Relaxed surfaces of Hf2AgN (P63/mmc)

Miller indices refer to the conventional cell with roughly a = 3.2 Å, c = 14.3 Å. A slab's termination, or an adsorbate's site, needn't be the most stable one. Unless it was free, the lattice is the bulk crystal's, which may come from another functional.

A (10-10) slab (8 Ag, 16 Hf and 8 N atoms), relaxed in r2SCAN:
32
Lattice="3.2147 0 0 0 14.3543 0 0 0 27.064" pbc="T T F"
Ag 1.607 10.766 7.205
Hf 0 8.73 8.688
Hf 0 12.802 8.688
N 1.607 7.346 9.253
N 1.607 14.185 9.253
Hf 0 1.082 10.224
Hf 0 6.095 10.224
Ag 0 10.766 10.756
Ag 1.607 3.589 11.053
Hf 1.607 8.45 11.297
Hf 1.607 13.081 11.297
N 0 0.004 12.151
N 0 7.173 12.151
Hf 1.607 1.247 13.032
Hf 1.607 5.93 13.032
Ag 1.607 10.766 13.273
Ag 0 3.589 13.791
Hf 0 8.424 14.032
Hf 0 13.107 14.032
N 1.607 7.181 14.913
N 1.607 14.351 14.913
Hf 0 1.273 15.767
Hf 0 5.904 15.767
Ag 0 10.766 16.011
Ag 1.607 3.589 16.308
Hf 1.607 8.259 16.84
Hf 1.607 13.272 16.84
N 0 0.169 17.811
N 0 7.008 17.811
Hf 1.607 1.553 18.376
Hf 1.607 5.624 18.376
Ag 0 3.589 19.859

A (10-11) slab (8 Ag, 16 Hf and 8 N atoms), relaxed in r2SCAN with the first 13 atoms held:
32
Lattice="3.2147 0 0 1.6073 14.6218 0 0 0 26.8528" pbc="T T F"
N 3.215 13.032 11.381
Ag 1.607 9.332 11.609
Hf 3.215 6.856 12.074
Hf 1.607 14.078 12.53
N 1.607 5.456 12.748
Hf 3.215 11.455 12.966
Hf 3.215 4.056 13.422
Ag 1.607 1.579 13.887
N 1.607 12.501 14.114
Ag 3.215 8.802 14.342
Hf 1.607 6.326 14.807
Hf 3.215 13.548 15.263
N 3.215 4.926 15.481
Hf 3.215 12.415 7.752
N 1.607 13.613 8.57
Ag 3.215 9.796 9.008
Hf 1.607 7.353 9.452
Hf 3.215 14.572 9.807
N 3.215 5.957 9.897
Hf 1.607 11.978 10.247
Hf 1.607 4.607 10.718
Ag 3.215 2.109 11.138
Hf 1.607 11.049 15.859
Hf 1.607 3.508 16.096
Ag 3.215 1.098 16.284
Ag 1.607 8.089 16.954
N 3.215 12.094 17.038
Hf 3.215 5.563 17.58
Hf 1.607 13.323 17.881
N 1.607 4.184 18.329
Hf 3.215 2.732 18.633
Ag 1.607 0.445 19.71

A (10-12) slab (8 Ag, 16 Hf and 8 N atoms), relaxed in r2SCAN:
32
Lattice="3.2147 0 0 0 15.3964 0 0 0 25.4184" pbc="T T F"
Hf 0 11.18 7.7
Hf 1.607 6.065 8.498
Ag 0 8.488 8.597
N 0 4.625 8.685
N 1.607 12.249 8.667
Hf 1.607 3.185 9.285
Ag 0 0.686 9.459
Hf 0 13.067 9.985
Hf 1.607 10.445 10.14
Hf 0 5.141 10.987
Ag 1.607 7.62 11.085
N 1.607 3.621 11.42
N 0 11.348 11.414
Ag 1.607 14.997 11.778
Hf 0 2.138 11.88
Hf 0 9.536 12.731
Hf 1.607 12.196 12.688
Hf 1.607 4.197 13.538
Ag 0 6.734 13.64
N 0 2.714 13.998
N 1.607 10.383 14.005
Ag 0 14.111 14.333
Hf 1.607 1.194 14.432
Hf 0 11.286 15.279
Hf 1.607 8.664 15.433
Ag 1.607 5.649 15.959
Hf 0 3.15 16.133
N 1.607 1.71 16.733
N 0 9.483 16.751
Ag 1.607 13.243 16.821
Hf 0 0.27 16.92
Hf 1.607 10.551 17.718
